Relaxed structures: Fm-3m Rh(111) on P63mc AlN(10-10)

15 cells of Rh(111) on 6 of AlN(10-10), with [10-1] along [2-42-3]; the film is strained by +0.2% and −1.3% in the plane and +0.5% along its normal. The learned potential PET-MAD placed the film on the substrate, for up to three pairs of terminations. DFT then relaxed up to 6 Å on each side of the interface, with the rest of the substrate held and the rest of the film rigid, and the same atoms of each slab alone.

The interface (Al84N84Rh90), relaxed in r2SCAN+rVV10:
258
Lattice="6.2031 4.9718 0 -6.2031 9.9436 0 0 0 43.2" pbc="T T F"
N -0.002 3.088 6.623
N 3.1 3.088 6.623
N -3.103 8.06 6.623
N -0.002 8.06 6.623
N 3.1 8.06 6.623
N -0.002 13.032 6.623
Al -0.003 4.838 6.819
Al 3.099 4.838 6.819
Al -3.104 9.81 6.819
Al -0.003 9.81 6.819
Al 3.099 9.81 6.819
Al -0.003 14.782 6.819
Al -1.552 2.504 7.389
Al 1.55 2.504 7.389
Al -4.653 7.476 7.389
Al -1.552 7.476 7.389
Al 1.55 7.476 7.389
Al -1.552 12.448 7.389
N -1.553 5.576 7.452
N 1.548 5.576 7.452
N 4.65 5.576 7.452
N -4.655 10.548 7.452
N -1.553 10.548 7.452
N 1.548 10.548 7.452
N -1.552 3.065 9.262
N 1.55 3.065 9.262
Al -1.552 4.949 9.298
Al 1.55 4.949 9.298
Al 4.651 4.949 9.298
N -4.654 8.037 9.262
N -1.552 8.037 9.262
N 1.55 8.037 9.262
Al -4.654 9.921 9.298
Al -1.552 9.921 9.298
Al 1.55 9.921 9.298
N -1.552 13.008 9.262
N -0.002 0.586 10.149
Al -0.001 2.49 10.145
Al 3.1 2.489 10.145
N -3.103 5.558 10.149
N -0.002 5.558 10.149
N 3.1 5.558 10.149
Al -3.103 7.461 10.145
Al -0.001 7.461 10.145
Al 3.1 7.461 10.145
N -3.103 10.53 10.149
N -0.002 10.53 10.149
Al -0.001 12.433 10.145
N 0 3.066 11.943
N 3.102 3.066 11.943
Al 0 4.963 11.943
Al 3.102 4.963 11.943
N -3.102 8.038 11.943
N 0 8.038 11.943
N 3.102 8.038 11.943
Al -3.102 9.935 11.943
Al 0 9.935 11.943
Al 3.102 9.935 11.943
N 0 13.01 11.943
Al 0 14.907 11.943
Al 1.551 2.478 12.838
N -1.551 5.552 12.838
N 1.551 5.552 12.838
N 4.652 5.552 12.838
Al -1.551 7.449 12.838
Al 1.551 7.449 12.838
Al 4.652 7.449 12.838
N -4.652 10.524 12.838
N -1.551 10.524 12.838
N 1.551 10.524 12.838
Al -1.551 12.421 12.838
Al 1.551 12.421 12.838
N -1.551 3.066 14.629
N 1.551 3.066 14.629
Al -1.551 4.963 14.629
Al 1.551 4.963 14.629
Al 4.652 4.963 14.629
N -4.652 8.038 14.629
N -1.551 8.038 14.629
N 1.551 8.038 14.629
Al -4.652 9.935 14.629
Al -1.551 9.935 14.629
Al 1.551 9.935 14.629
N -1.551 13.01 14.629
N 0 0.58 15.524
Al 0 2.478 15.524
N -3.102 5.552 15.524
N 0 5.552 15.524
N 3.102 5.552 15.524
Al -3.102 7.449 15.524
Al 0 7.449 15.524
Al 3.102 7.449 15.524
N -3.102 10.524 15.524
N 0 10.524 15.524
Al -3.102 12.421 15.524
Al 0 12.421 15.524
N 0 3.066 17.315
N 3.102 3.066 17.315
Al 0 4.963 17.315
Al 3.102 4.963 17.315
N -3.102 8.038 17.315
N 0 8.038 17.315
N 3.102 8.038 17.315
Al -3.102 9.935 17.315
Al 0 9.935 17.315
Al 3.102 9.935 17.315
N 0 13.01 17.315
Al 0 14.907 17.315
Al 1.551 2.478 18.21
N -1.551 5.552 18.21
N 1.551 5.552 18.21
N 4.652 5.552 18.21
Al -1.551 7.449 18.21
Al 1.551 7.449 18.21
Al 4.652 7.449 18.21
N -4.652 10.524 18.21
N -1.551 10.524 18.21
N 1.551 10.524 18.21
Al -1.551 12.421 18.21
Al 1.551 12.421 18.21
N -1.554 3.063 19.995
N 1.551 3.066 20
Al -1.55 4.961 20.002
Al 1.545 4.963 20.015
Al 4.646 4.967 20.012
N -4.65 8.045 19.994
N -1.548 8.046 19.992
N 1.551 8.036 19.995
Al -4.647 9.944 20.014
Al -1.55 9.943 20.009
Al 1.554 9.934 20.003
N -1.556 13.014 19.997
N -0.002 0.58 20.902
Al -0.002 2.474 20.881
Al 3.102 2.487 20.895
N 3.091 5.542 20.932
N -3.097 5.557 20.889
N -0.008 5.555 20.914
Al -3.097 7.449 20.868
Al -0.001 7.445 20.873
Al 3.099 7.436 20.879
N -3.091 10.537 20.926
N 0.004 10.529 20.9
Al -0.003 12.419 20.867
N -3.101 8.071 22.644
N -0.001 8.074 22.649
N 3.099 8.052 22.648
N -0.002 13.006 22.65
N 0.003 3.101 22.654
N 3.097 3.085 22.697
Al -3.083 4.96 22.693
Al -0.023 4.983 22.738
Al -3.083 9.942 22.742
Al 0.015 9.946 22.709
Al -0.01 14.892 22.709
Al 3.079 4.982 22.768
Al 1.539 2.446 23.542
Al -1.55 2.504 23.53
N 4.663 5.615 23.534
Al -1.551 7.507 23.522
N -4.66 10.512 23.535
N 1.584 10.507 23.53
Al 1.559 12.401 23.5
N -1.583 5.64 23.551
N 1.506 5.605 23.613
Al 1.537 7.502 23.56
N -1.513 10.549 23.614
Al -1.542 12.43 23.572
Rh 2.007 9.713 25.506
Rh 0.546 5.347 25.614
Rh 4.976 5.944 25.625
Rh -1.998 6.241 25.637
Rh -4.917 9.988 25.581
Rh -0.47 10.634 25.654
Rh -1.625 3.684 25.778
Rh 2.921 4.324 25.807
Rh 2.538 7.016 25.824
Rh 0.026 7.997 25.759
Rh -2.457 8.93 25.759
Rh -2.898 11.65 25.814
Rh -0.79 13.299 25.804
Rh 0.827 2.704 25.855
Rh -4.542 7.346 25.881
Rh 0.293 1.218 27.909
Rh -0.112 3.932 27.947
Rh 4.445 4.566 27.941
Rh -2.62 4.9 27.911
Rh -0.507 6.534 27.889
Rh 4.058 7.227 27.927
Rh -2.97 7.52 27.912
Rh 1.558 8.225 27.91
Rh -0.939 9.2 27.931
Rh -3.421 10.177 27.947
Rh 1.099 10.832 27.903
Rh -1.344 11.854 27.943
Rh 2.372 2.889 27.955
Rh 1.964 5.558 27.952
Rh 0.737 13.53 27.956
Rh -0.646 2.449 30.118
Rh 1.427 4.102 30.125
Rh -1.061 5.11 30.115
Rh 3.493 5.771 30.117
Rh -3.539 6.102 30.113
Rh 1.009 6.752 30.121
Rh -1.467 7.747 30.118
Rh 3.074 8.425 30.117
Rh -3.951 8.748 30.135
Rh 0.598 9.397 30.112
Rh -1.881 10.398 30.127
Rh -4.365 11.397 30.126
Rh 0.181 12.047 30.119
Rh -2.296 13.054 30.13
Rh -0.234 14.712 30.123
Rh 0.875 2.663 32.326
Rh -1.606 3.658 32.326
Rh 2.943 4.32 32.326
Rh 0.461 5.315 32.326
Rh 5.01 5.978 32.326
Rh -2.02 6.309 32.326
Rh 2.529 6.972 32.326
Rh -4.501 7.304 32.326
Rh 0.048 7.966 32.326
Rh -2.433 8.961 32.326
Rh 2.116 9.624 32.326
Rh -4.915 9.955 32.326
Rh -0.366 10.618 32.326
Rh -2.847 11.612 32.326
Rh -0.779 13.27 32.326
Rh 0.325 1.216 34.494
Rh 2.393 2.873 34.494
Rh -0.088 3.868 34.494
Rh 4.461 4.53 34.494
Rh -2.569 4.862 34.494
Rh 1.98 5.525 34.494
Rh -0.502 6.519 34.494
Rh 4.047 7.182 34.494
Rh -2.983 7.514 34.494
Rh 1.566 8.177 34.494
Rh -0.915 9.171 34.494
Rh -3.397 10.165 34.494
Rh 1.153 10.828 34.494
Rh -1.329 11.822 34.494
Rh 0.739 13.48 34.494
Rh -0.633 2.43 36.642
Rh 1.435 4.087 36.642
Rh -1.046 5.082 36.642
Rh 3.503 5.744 36.642
Rh -3.528 6.076 36.642
Rh 1.021 6.739 36.642
Rh -1.46 7.733 36.642
Rh 3.089 8.396 36.642
Rh -3.941 8.728 36.642
Rh 0.608 9.39 36.642
Rh -1.873 10.385 36.642
Rh -4.355 11.379 36.642
Rh 0.194 12.042 36.642
Rh -2.287 13.036 36.642
Rh -0.219 14.694 36.642

The strained slab of Fm-3m Rh(111) alone (Rh90), relaxed in r2SCAN+rVV10:
90
Lattice="6.2031 4.9718 0 -6.2031 9.9436 0 0 0 24" pbc="T T F"
Rh 0.855 2.676 6.561
Rh -1.627 3.67 6.561
Rh 2.923 4.333 6.561
Rh 0.441 5.328 6.561
Rh 4.99 5.99 6.561
Rh -2.04 6.322 6.561
Rh 2.509 6.985 6.561
Rh -4.521 7.316 6.561
Rh 0.028 7.979 6.561
Rh -2.454 8.974 6.561
Rh 2.095 9.636 6.561
Rh -4.935 9.968 6.561
Rh -0.386 10.631 6.561
Rh -2.867 11.625 6.561
Rh -0.8 13.283 6.561
Rh 0.306 1.237 8.714
Rh 2.374 2.895 8.714
Rh -0.108 3.889 8.713
Rh 4.442 4.552 8.714
Rh -2.589 4.883 8.714
Rh 1.96 5.546 8.714
Rh -0.521 6.541 8.714
Rh 4.028 7.204 8.713
Rh -3.002 7.535 8.714
Rh 1.547 8.198 8.714
Rh -0.935 9.192 8.714
Rh -3.416 10.187 8.713
Rh 1.133 10.85 8.714
Rh -1.348 11.844 8.714
Rh 0.72 13.501 8.714
Rh -0.647 2.444 10.9
Rh 1.421 4.101 10.9
Rh -1.06 5.096 10.9
Rh 3.489 5.759 10.9
Rh -3.542 6.09 10.9
Rh 1.007 6.753 10.9
Rh -1.474 7.747 10.9
Rh 3.075 8.41 10.9
Rh -3.955 8.742 10.9
Rh 0.594 9.405 10.9
Rh -1.888 10.399 10.9
Rh -4.369 11.393 10.9
Rh 0.18 12.056 10.9
Rh -2.301 13.051 10.9
Rh -0.233 14.708 10.9
Rh 0.872 2.66 13.105
Rh -1.61 3.655 13.105
Rh 2.939 4.317 13.105
Rh 0.458 5.312 13.105
Rh 5.007 5.975 13.105
Rh -2.023 6.306 13.105
Rh 2.526 6.969 13.105
Rh -4.505 7.301 13.105
Rh 0.044 7.963 13.105
Rh -2.437 8.958 13.105
Rh 2.112 9.621 13.105
Rh -4.918 9.952 13.105
Rh -0.369 10.615 13.105
Rh -2.85 11.609 13.105
Rh -0.783 13.267 13.105
Rh 0.322 1.213 15.274
Rh 2.39 2.87 15.274
Rh -0.092 3.865 15.274
Rh 4.457 4.527 15.274
Rh -2.573 4.859 15.274
Rh 1.976 5.522 15.274
Rh -0.505 6.516 15.274
Rh 4.044 7.179 15.274
Rh -2.986 7.511 15.274
Rh 1.563 8.174 15.274
Rh -0.919 9.168 15.274
Rh -3.4 10.162 15.274
Rh 1.149 10.825 15.274
Rh -1.332 11.82 15.274
Rh 0.735 13.477 15.274
Rh -0.636 2.427 17.421
Rh 1.432 4.084 17.421
Rh -1.05 5.079 17.421
Rh 3.499 5.741 17.421
Rh -3.531 6.073 17.421
Rh 1.018 6.736 17.421
Rh -1.463 7.73 17.421
Rh 3.086 8.393 17.421
Rh -3.945 8.725 17.421
Rh 0.605 9.387 17.421
Rh -1.877 10.382 17.421
Rh -4.358 11.376 17.421
Rh 0.191 12.039 17.421
Rh -2.29 13.033 17.421
Rh -0.223 14.691 17.421
